Relaxed point defects in MgLiCl3 (R3c)

Each is one defect in a periodic cell, named by the atoms that it adds and removes. Nearby atoms may have rearranged, and its site needn't be the most stable one. Unless it was free, the lattice is the bulk crystal's, which may come from another functional.

One Cl vacancy (Cl77Li26Mg26, charge +1), relaxed in r2SCAN+rVV10:
129
Lattice="12.5261 -3.616 5.7404 9.3946 1.808 -11.4808 3.1315 9.0399 11.4808" pbc="T T T"
Cl 16.679 -0.117 -7.357
Cl 7.199 1.931 -7.423
Cl 13.444 1.893 -7.384
Cl 10.494 3.662 -7.424
Li 9.37 1.805 -6.216
Li 15.633 1.802 -6.227
Mg 12.522 3.607 -5.793
Cl 8.432 0.093 -4.506
Cl 14.698 0.082 -4.486
Cl 17.618 1.831 -4.476
Cl 5.097 1.857 -4.485
Cl 11.351 1.863 -4.515
Cl 8.371 3.506 -4.509
Cl 14.629 3.497 -4.513
Cl 11.547 5.495 -4.538
Li 12.507 0.007 -3.354
Li 6.256 0.002 -3.349
Li 9.385 5.432 -3.345
Li 18.499 -0.018 -3.193
Mg 12.522 7.167 -2.951
Mg 9.387 1.817 -2.906
Mg 15.613 1.831 -2.906
Cl 19.83 1.649 -1.699
Cl 4.281 0.05 -1.609
Cl 10.546 0.058 -1.625
Cl 16.764 0.081 -1.56
Cl 7.282 1.695 -1.626
Cl 13.53 1.7 -1.62
Cl 10.337 3.706 -1.63
Cl 16.611 3.685 -1.629
Cl 13.693 5.446 -1.643
Cl 7.423 5.48 -1.629
Cl 10.442 7.119 -1.626
Li 15.631 -1.815 -0.454
Li 6.262 3.623 -0.486
Li 12.516 3.626 -0.484
Li 18.798 3.617 -0.497
Mg 6.268 0.011 -0.035
Mg 12.518 0.017 -0.034
Mg 18.786 -0.009 -0.002
Mg 9.388 5.432 -0.044
Mg 15.663 5.416 -0.041
Cl 2.05 -0.117 1.236
Cl 5.313 1.891 1.245
Cl 17.862 1.893 1.238
Cl 8.23 3.671 1.245
Cl 14.498 3.668 1.242
Cl 20.77 3.664 1.224
Cl 11.494 5.324 1.235
Cl 17.772 5.305 1.241
Cl 8.455 7.334 1.235
Cl 14.704 7.319 1.227
Cl 11.392 9.142 1.246
Cl 11.358 -1.745 1.263
Cl 8.371 -0.112 1.266
Cl 14.607 -0.125 1.293
Cl 11.571 1.894 1.264
Li 3.14 1.805 2.364
Li 9.391 1.826 2.39
Li 15.675 1.824 2.379
Li 12.525 7.243 2.39
Li 18.768 7.235 2.395
Mg 9.39 -1.805 2.843
Mg 6.267 3.61 2.841
Mg 18.795 3.628 2.832
Mg 12.516 3.658 2.815
Mg 9.37 9.046 2.837
Mg 15.644 9.03 2.833
Mg 15.651 -1.811 2.853
Cl 16.577 0.071 4.145
Cl 7.428 1.837 4.12
Cl 13.717 1.916 4.101
Cl 4.125 3.484 4.086
Cl 10.437 3.467 4.14
Cl 16.694 3.493 4.123
Cl 7.214 5.51 4.103
Cl 13.473 5.523 4.109
Cl 19.735 5.512 4.117
Cl 10.55 7.294 4.104
Cl 16.809 7.278 4.115
Cl 13.539 8.934 4.108
Cl 13.515 -1.948 4.184
Cl 10.353 0.027 4.189
Li 12.591 0.149 5.104
Li 9.396 5.423 5.241
Li 21.902 5.414 5.244
Li 3.216 5.438 5.273
Li 15.653 5.422 5.255
Mg 9.374 1.796 5.717
Mg 15.658 1.813 5.718
Mg 6.274 7.232 5.703
Mg 12.527 7.248 5.701
Mg 18.773 7.239 5.706
Cl 5.113 5.437 6.948
Cl 14.389 -0.01 6.972
Cl 11.5 1.558 7.003
Cl 17.747 1.677 7
Cl 8.464 3.681 6.993
Cl 14.7 3.688 6.994
Cl 11.361 5.477 6.971
Cl 17.626 5.476 6.99
Cl 8.374 7.106 6.987
Cl 14.63 7.117 6.985
Cl 20.894 7.134 6.986
Li 6.278 3.605 8.121
Li 18.786 3.622 8.119
Li 12.518 3.666 8.116
Mg 9.408 5.424 8.573
Mg 15.653 5.441 8.58
Mg 12.632 0.193 8.763
Cl 4.218 7.217 9.728
Cl 10.586 3.649 9.839
Cl 7.307 5.276 9.849
Cl 13.577 2.01 9.896
Cl 16.83 3.682 9.86
Cl 13.547 5.345 9.868
Cl 19.807 5.318 9.863
Cl 10.34 7.316 9.86
Cl 16.6 7.323 9.87
Li 6.358 7.182 11.008
Li 12.516 7.263 11.001
Mg 3.265 8.764 11.237
Mg 12.527 3.67 11.475
Cl 17.844 5.51 12.736
Cl 8.225 7.297 12.736
Cl 14.633 3.496 12.751
Cl 11.57 5.518 12.754
Li 15.647 5.436 13.764
Cl 13.714 5.48 15.663

One Cl vacancy (Cl77Li26Mg26, charge -1), relaxed in r2SCAN+rVV10:
129
Lattice="12.5261 -3.616 5.7404 9.3946 1.808 -11.4808 3.1315 9.0399 11.4808" pbc="T T T"
Cl 16.669 -0.113 -7.376
Cl 13.486 1.873 -7.353
Cl 7.201 1.868 -7.329
Cl 10.564 3.644 -7.33
Li 9.405 1.808 -6.218
Li 15.655 1.805 -6.22
Mg 12.525 3.609 -5.779
Mg 21.529 -1.079 -5.045
Cl 8.444 0.06 -4.48
Cl 14.703 0.066 -4.493
Cl 11.37 1.84 -4.474
Cl 17.628 1.839 -4.501
Cl 5.094 1.857 -4.478
Cl 8.367 3.482 -4.479
Cl 14.636 3.485 -4.492
Cl 11.585 5.491 -4.484
Li 18.861 0.028 -3.369
Li 9.404 5.422 -3.358
Li 6.248 -0.005 -3.346
Li 12.527 -0.012 -3.341
Mg 9.396 1.793 -2.9
Mg 15.658 1.793 -2.903
Mg 12.556 7.244 -2.916
Cl 4.291 0.039 -1.622
Cl 10.551 0.026 -1.611
Cl 16.802 0.026 -1.618
Cl 7.291 1.674 -1.619
Cl 13.548 1.669 -1.617
Cl 19.795 1.653 -1.625
Cl 10.34 3.682 -1.617
Cl 16.608 3.683 -1.625
Cl 13.692 5.431 -1.639
Cl 7.419 5.465 -1.621
Cl 10.416 7.099 -1.624
Li 15.651 -1.827 -0.462
Li 6.267 3.605 -0.481
Li 12.529 3.607 -0.493
Li 18.799 3.599 -0.494
Mg 15.656 5.439 -0.052
Mg 6.255 -0.015 -0.033
Mg 12.52 -0.027 -0.018
Mg 18.779 -0.002 -0.035
Mg 9.394 5.432 -0.041
Cl 14.638 -0.114 1.238
Cl 5.319 1.883 1.246
Cl 11.579 1.886 1.241
Cl 20.752 3.646 1.248
Cl 8.242 3.662 1.247
Cl 14.501 3.668 1.235
Cl 11.505 5.316 1.243
Cl 17.764 5.303 1.241
Cl 8.447 7.317 1.242
Cl 14.7 7.303 1.249
Cl 11.384 -1.785 1.266
Cl 2.074 -0.12 1.272
Cl 8.367 -0.145 1.251
Cl 17.837 1.89 1.25
Cl 11.348 9.171 1.282
Li 3.107 1.792 2.376
Li 9.392 1.794 2.379
Li 15.66 1.815 2.38
Li 18.793 7.236 2.376
Li 12.509 7.287 2.365
Mg 9.407 -1.839 2.839
Mg 6.258 3.617 2.835
Mg 12.526 3.629 2.821
Mg 18.799 3.627 2.834
Mg 9.398 9.04 2.83
Mg 15.642 9.062 2.814
Mg 15.625 -1.807 2.859
Cl 13.572 -1.9 4.147
Cl 10.343 0.085 4.101
Cl 16.631 0.095 4.098
Cl 7.423 1.849 4.112
Cl 13.706 1.881 4.095
Cl 4.154 3.487 4.11
Cl 10.417 3.499 4.099
Cl 16.698 3.504 4.118
Cl 7.219 5.503 4.109
Cl 13.474 5.507 4.111
Cl 19.759 5.503 4.121
Cl 10.55 7.265 4.121
Cl 16.811 7.286 4.114
Cl 13.55 8.907 4.137
Li 12.575 0.035 5.192
Li 3.047 5.422 5.213
Li 22.015 5.464 5.244
Li 9.396 5.416 5.263
Li 15.659 5.43 5.253
Mg 9.4 1.798 5.694
Mg 15.676 1.807 5.701
Mg 6.248 7.229 5.719
Mg 12.516 7.213 5.712
Mg 18.794 7.232 5.691
Cl 11.49 1.644 6.946
Cl 5.108 5.423 6.932
Cl 14.539 0.066 6.974
Cl 17.788 1.695 6.978
Cl 8.445 3.683 6.978
Cl 14.716 3.694 6.974
Cl 11.375 5.439 6.993
Cl 17.632 5.473 6.985
Cl 8.372 7.101 6.986
Cl 14.636 7.105 6.987
Cl 20.878 7.133 7.015
Li 6.264 3.618 8.125
Li 18.797 3.622 8.133
Mg 12.316 -0.432 8.236
Li 12.544 3.496 8.161
Mg 9.394 5.41 8.576
Mg 15.652 5.409 8.575
Cl 13.417 1.845 9.84
Cl 16.818 3.651 9.847
Cl 13.543 5.294 9.841
Cl 4.056 7.242 9.812
Cl 10.542 3.655 9.861
Cl 7.281 5.31 9.851
Cl 19.815 5.293 9.864
Cl 10.345 7.294 9.861
Cl 16.604 7.299 9.856
Li 12.535 7.199 11.02
Li 6.104 7.289 10.969
Mg 12.564 3.562 11.414
Cl 14.635 3.497 12.729
Cl 11.587 5.473 12.722
Cl 17.832 5.499 12.735
Cl 8.227 7.266 12.719
Li 15.676 5.392 14.139
Cl 13.693 5.572 15.705

One Cl vacancy (Cl77Li26Mg26, atomic moments summing to 0.2 μB), relaxed in r2SCAN+rVV10:
129
Lattice="12.5261 -3.616 5.7404 9.3946 1.808 -11.4808 3.1315 9.0399 11.4808" pbc="T T T"
Cl 16.66 -0.118 -7.378
Cl 7.215 1.896 -7.387
Cl 13.474 1.885 -7.358
Cl 10.547 3.64 -7.376
Li 9.392 1.8 -6.224
Li 15.649 1.804 -6.227
Mg 12.522 3.622 -5.772
Cl 8.438 0.077 -4.501
Cl 14.699 0.077 -4.495
Cl 5.1 1.847 -4.5
Cl 17.63 1.836 -4.502
Cl 11.364 1.853 -4.493
Cl 8.366 3.494 -4.503
Cl 14.636 3.497 -4.497
Cl 11.581 5.51 -4.491
Li 6.255 -0.005 -3.355
Li 12.517 -0.004 -3.357
Li 9.399 5.424 -3.358
Li 18.775 -0.004 -3.334
Mg 9.389 1.808 -2.909
Mg 15.65 1.808 -2.911
Mg 12.529 7.273 -2.884
Cl 19.811 1.656 -1.667
Cl 4.281 0.044 -1.626
Cl 10.544 0.041 -1.628
Cl 16.811 0.042 -1.629
Cl 7.281 1.683 -1.629
Cl 13.542 1.688 -1.631
Cl 10.337 3.697 -1.626
Cl 16.601 3.695 -1.631
Cl 7.418 5.465 -1.631
Cl 13.681 5.478 -1.625
Cl 10.406 7.119 -1.624
Li 15.646 -1.809 -0.483
Li 6.262 3.614 -0.487
Li 12.523 3.623 -0.493
Li 18.788 3.603 -0.502
Mg 6.254 -0.006 -0.041
Mg 12.519 -0.002 -0.039
Mg 18.783 -0.01 -0.038
Mg 9.386 5.43 -0.04
Mg 15.655 5.434 -0.04
Cl 11.362 -1.77 1.243
Cl 8.368 -0.121 1.24
Cl 14.631 -0.116 1.236
Cl 5.312 1.885 1.243
Cl 11.572 1.888 1.241
Cl 17.843 1.886 1.231
Cl 20.759 3.648 1.23
Cl 8.23 3.663 1.245
Cl 14.495 3.663 1.235
Cl 11.496 5.313 1.243
Cl 17.769 5.302 1.236
Cl 8.435 7.313 1.246
Cl 14.702 7.314 1.246
Cl 2.111 -0.114 1.258
Cl 11.352 9.111 1.262
Li 3.136 1.792 2.388
Li 9.392 1.807 2.38
Li 15.659 1.814 2.373
Li 12.519 7.249 2.38
Li 18.785 7.231 2.377
Mg 9.38 -1.809 2.825
Mg 15.649 -1.805 2.833
Mg 6.255 3.616 2.831
Mg 12.52 3.625 2.821
Mg 18.793 3.619 2.826
Mg 9.387 9.036 2.83
Mg 15.655 9.042 2.832
Cl 13.539 -1.896 4.119
Cl 10.341 0.064 4.126
Cl 16.612 0.083 4.104
Cl 7.415 1.846 4.108
Cl 13.692 1.866 4.103
Cl 4.147 3.494 4.113
Cl 10.415 3.488 4.113
Cl 16.685 3.497 4.108
Cl 7.201 5.501 4.119
Cl 13.47 5.501 4.11
Cl 19.742 5.505 4.11
Cl 10.543 7.273 4.116
Cl 16.812 7.271 4.111
Cl 13.546 8.917 4.119
Li 12.555 0.036 5.217
Li 15.653 5.421 5.249
Li 3.118 5.424 5.262
Li 9.387 5.419 5.251
Li 21.927 5.437 5.258
Mg 9.38 1.799 5.691
Mg 15.663 1.806 5.694
Mg 6.253 7.239 5.709
Mg 12.518 7.226 5.699
Mg 18.782 7.233 5.695
Mg 12.454 -3.434 5.838
Cl 14.49 0.017 6.958
Cl 11.494 1.627 6.961
Cl 17.761 1.686 6.984
Cl 8.441 3.685 6.982
Cl 14.703 3.684 6.979
Cl 5.097 5.479 6.991
Cl 11.363 5.455 6.979
Cl 17.625 5.464 6.982
Cl 8.369 7.107 6.982
Cl 14.627 7.104 6.982
Cl 20.886 7.122 6.989
Li 6.253 3.624 8.124
Li 12.516 3.585 8.112
Li 18.782 3.615 8.128
Mg 12.53 -0.048 8.537
Mg 9.39 5.42 8.57
Mg 15.651 5.42 8.57
Cl 13.463 1.864 9.839
Cl 10.549 3.646 9.84
Cl 13.544 5.293 9.848
Cl 16.808 3.659 9.857
Cl 7.285 5.308 9.852
Cl 19.805 5.304 9.858
Cl 10.341 7.306 9.85
Cl 16.6 7.309 9.853
Cl 4.031 7.354 9.892
Li 6.221 7.242 10.988
Li 12.524 7.223 10.992
Mg 12.524 3.607 11.431
Cl 14.617 3.504 12.73
Cl 11.571 5.495 12.717
Cl 17.828 5.508 12.733
Cl 8.229 7.274 12.719
Li 15.644 5.429 13.912
Cl 13.664 5.513 15.634
